Relaxed structures: Cmcm YSi(111) on Fddd Ag2SO4(011)

3 cells of YSi(111) on 2 of Ag2SO4(011), with [10-1] along [100]; the film is strained by +2.9% and −3.3% in the plane and +0.3% along its normal. The learned potential PET-MAD placed the film on the substrate, for up to three pairs of terminations. DFT then relaxed up to 6 Å on each side of the interface, with the rest of the substrate held and the rest of the film rigid, and the same atoms of each slab alone.

The interface (40 Ag, 80 O, 20 S, 30 Si and 30 Y atoms), relaxed in r2SCAN+rVV10:
200
Lattice="5.7743 0 0 0 16.196 0 0 0 46.08" pbc="T T F"
O 3.51 0.457 6.954
O 3.679 4.506 6.951
O 3.51 8.555 6.954
O 3.679 12.604 6.951
Ag 1.54 1.268 7.322
Ag 5.655 5.317 7.317
Ag 1.54 9.367 7.322
Ag 5.655 13.415 7.317
O 5.27 1.856 7.894
O 1.922 5.903 7.902
O 5.27 9.954 7.894
O 1.922 14.001 7.902
S 4.416 0.644 8.096
S 2.78 4.694 8.1
S 4.416 8.742 8.096
S 2.78 12.792 8.1
O 5.301 7.558 8.247
O 5.301 15.656 8.247
O 1.896 3.509 8.255
O 1.896 11.607 8.255
O 3.641 0.815 9.367
O 3.562 4.867 9.366
O 3.641 8.913 9.367
O 3.562 12.966 9.366
Ag 5.603 3.493 9.622
Ag 1.594 7.54 9.622
Ag 5.603 11.591 9.622
Ag 1.594 15.638 9.622
Ag 2.846 2.67 10.619
Ag 4.365 6.719 10.619
Ag 2.846 10.768 10.619
Ag 4.365 14.817 10.619
O 0.85 1.332 10.914
O 0.593 5.382 10.914
O 0.85 9.43 10.914
O 0.593 13.48 10.914
O 4.93 2.666 11.99
O 2.288 6.715 11.99
O 4.93 10.764 11.99
O 2.288 14.813 11.99
S 0 1.453 12.128
S 1.444 5.502 12.128
S 0 9.551 12.128
S 1.444 13.6 12.128
O 4.93 0.24 12.265
O 2.288 4.29 12.265
O 4.93 8.338 12.265
O 2.288 12.388 12.265
O 0.844 1.578 13.342
O 0.6 5.627 13.342
O 0.844 9.676 13.342
O 0.6 13.725 13.342
Ag 2.887 0.299 13.562
Ag 4.331 4.348 13.562
Ag 2.887 8.397 13.562
Ag 4.331 12.446 13.562
Ag 1.444 3.473 14.649
Ag 0 7.522 14.649
Ag 1.444 11.571 14.649
Ag 0 15.62 14.649
O 3.487 2.194 14.869
O 3.731 6.243 14.869
O 3.487 10.292 14.869
O 3.731 14.341 14.869
O 5.175 3.531 15.945
O 2.043 7.58 15.945
O 5.175 11.629 15.945
O 2.043 15.678 15.945
S 4.331 2.318 16.083
S 2.887 6.367 16.083
S 4.331 10.416 16.083
S 2.887 14.466 16.083
O 5.175 1.106 16.221
O 2.043 5.155 16.221
O 5.175 9.204 16.221
O 2.043 13.253 16.221
O 3.487 2.443 17.297
O 3.731 6.492 17.297
O 3.487 10.541 17.297
O 3.731 14.59 17.297
Ag 1.444 1.164 17.517
Ag 0 5.213 17.517
Ag 1.444 9.262 17.517
Ag 0 13.311 17.517
Ag 4.331 0.289 18.604
Ag 2.887 4.338 18.604
Ag 4.331 8.387 18.604
Ag 2.887 12.436 18.604
O 0.844 3.059 18.824
O 0.6 7.108 18.824
O 0.844 11.157 18.824
O 0.6 15.206 18.824
O 2.288 0.347 19.901
O 4.93 4.396 19.901
O 2.288 8.445 19.901
O 4.93 12.495 19.901
S 0 3.184 20.039
S 1.444 7.233 20.039
S 0 11.282 20.039
S 1.444 15.331 20.039
O 4.93 1.971 20.176
O 2.288 6.02 20.176
O 4.93 10.069 20.176
O 2.288 14.118 20.176
O 0.831 3.318 21.247
O 0.594 7.388 21.233
Ag 2.863 2.352 21.323
O 0.863 11.421 21.256
O 0.604 15.39 21.26
Ag 4.211 14.331 21.359
Ag 4.511 6.054 21.532
Ag 2.909 10.078 21.548
Ag 5 0.83 22.293
Ag 2.148 4.953 22.464
Ag 1.581 13.412 22.639
O 1.342 1.289 23.052
Ag 0.544 9.704 23.117
O 2.434 7.256 23.398
O 5.196 13.888 23.417
O 5.707 4.705 23.469
O 3.321 0.034 23.588
O 4.197 2.834 23.563
O 4.844 7.275 23.582
O 3.651 9.359 23.712
O 3.285 12.463 23.801
S 3.598 7.911 24.032
S 2.068 0.626 24.13
S 4.824 3.893 24.343
S 4.455 13.111 24.433
O 1.327 15.682 24.775
O 3.758 4.782 24.931
Ag 0.948 6.17 24.942
O 5.34 12.083 25.025
Ag 2.156 10.74 25.149
O 2.312 1.584 25.239
Ag 4.904 0.156 25.283
O 5.63 3.367 25.478
O 3.497 7.774 25.548
O 4.025 14.029 25.528
Ag 0.335 8.726 25.666
Y 3.688 5.836 26.966
Y 1.749 0.368 27.104
Y 5.622 11.261 27.151
Si 0.827 6.428 27.305
Si 2.731 11.772 27.346
Si 4.688 0.999 27.468
Y 0.544 3.536 27.652
Y 2.591 8.951 27.686
Y 4.383 14.351 27.794
Si 3.381 2.894 28.103
Si 1.458 13.666 28.075
Si 5.414 8.338 28.164
Si 4.009 7.145 29.841
Si 2.092 1.788 29.858
Si 0.152 12.575 29.877
Y 4.96 1.1 30.149
Y 1.126 6.505 30.058
Y 3.02 11.887 30.093
Y 3.794 4.316 30.658
Y 5.729 9.719 30.687
Y 1.854 15.106 30.668
Si 0.868 3.649 30.809
Si 2.818 9.028 30.822
Si 4.707 14.436 30.845
Si 5.324 2.494 32.626
Si 1.475 7.893 32.626
Si 3.399 13.291 32.626
Y 2.416 1.838 32.81
Y 4.34 7.237 32.81
Y 0.491 12.635 32.81
Y 1.261 5.045 33.432
Y 3.186 10.444 33.432
Y 5.111 15.842 33.432
Si 4.128 4.387 33.613
Si 0.279 9.785 33.613
Si 2.204 15.184 33.613
Si 2.833 3.219 35.379
Si 4.758 8.617 35.379
Si 0.908 14.016 35.379
Y 5.688 2.569 35.564
Y 1.838 7.968 35.564
Y 3.763 13.366 35.564
Y 2.615 0.369 36.174
Y 4.54 5.767 36.174
Y 0.69 11.166 36.174
Si 1.621 5.105 36.347
Si 3.546 10.504 36.347
Si 5.471 15.903 36.347
Si 0.319 3.986 38.225
Si 2.243 9.385 38.225
Si 4.168 14.784 38.225
Y 3.185 3.259 38.283
Y 5.11 8.658 38.283
Y 1.26 14.057 38.283
Y 0.033 1.033 38.888
Y 1.958 6.431 38.888
Y 3.883 11.83 38.888
Si 2.84 0.402 39.124
Si 4.764 5.801 39.124
Si 0.915 11.2 39.124

The strained slab of Cmcm YSi(111) alone (30 Si and 30 Y atoms), relaxed in r2SCAN+rVV10:
60
Lattice="5.7743 0 0 0 16.196 0 0 0 25.6" pbc="T T F"
Si 4.754 1.143 6.781
Si 0.905 6.542 6.78
Si 2.83 11.94 6.781
Y 1.805 0.488 7.008
Y 3.73 5.887 7.008
Y 5.655 11.286 7.008
Y 0.581 3.665 7.625
Y 2.506 9.063 7.625
Y 4.431 14.462 7.625
Si 3.433 2.941 7.665
Si 5.357 8.34 7.665
Si 1.508 13.739 7.665
Si 2.112 1.809 9.566
Si 4.037 7.208 9.566
Si 0.187 12.607 9.566
Y 4.966 1.149 9.722
Y 1.117 6.548 9.721
Y 3.041 11.946 9.722
Y 3.818 4.345 10.334
Y 5.742 9.743 10.334
Y 1.893 15.142 10.334
Si 0.898 3.704 10.528
Si 2.823 9.102 10.528
Si 4.747 14.501 10.528
Si 5.361 2.538 12.306
Si 1.512 7.936 12.306
Si 3.437 13.335 12.306
Y 2.453 1.882 12.49
Y 4.377 7.28 12.49
Y 0.528 12.679 12.49
Y 1.298 5.089 13.112
Y 3.223 10.487 13.112
Y 5.148 15.886 13.112
Si 4.166 4.431 13.293
Si 0.316 9.829 13.293
Si 2.241 15.228 13.293
Si 2.87 3.262 15.059
Si 4.795 8.661 15.059
Si 0.945 14.06 15.059
Y 5.725 2.613 15.244
Y 1.875 8.011 15.244
Y 3.8 13.41 15.244
Y 2.652 0.412 15.854
Y 4.577 5.811 15.854
Y 0.728 11.21 15.854
Si 1.659 5.149 16.027
Si 3.583 10.548 16.027
Si 5.508 15.947 16.027
Si 0.356 4.03 17.905
Si 2.281 9.429 17.905
Si 4.205 14.827 17.905
Y 3.222 3.303 17.963
Y 5.147 8.702 17.963
Y 1.297 14.1 17.963
Y 0.07 1.077 18.568
Y 1.995 6.475 18.568
Y 3.92 11.874 18.568
Si 2.877 0.446 18.804
Si 4.802 5.845 18.804
Si 0.952 11.243 18.804
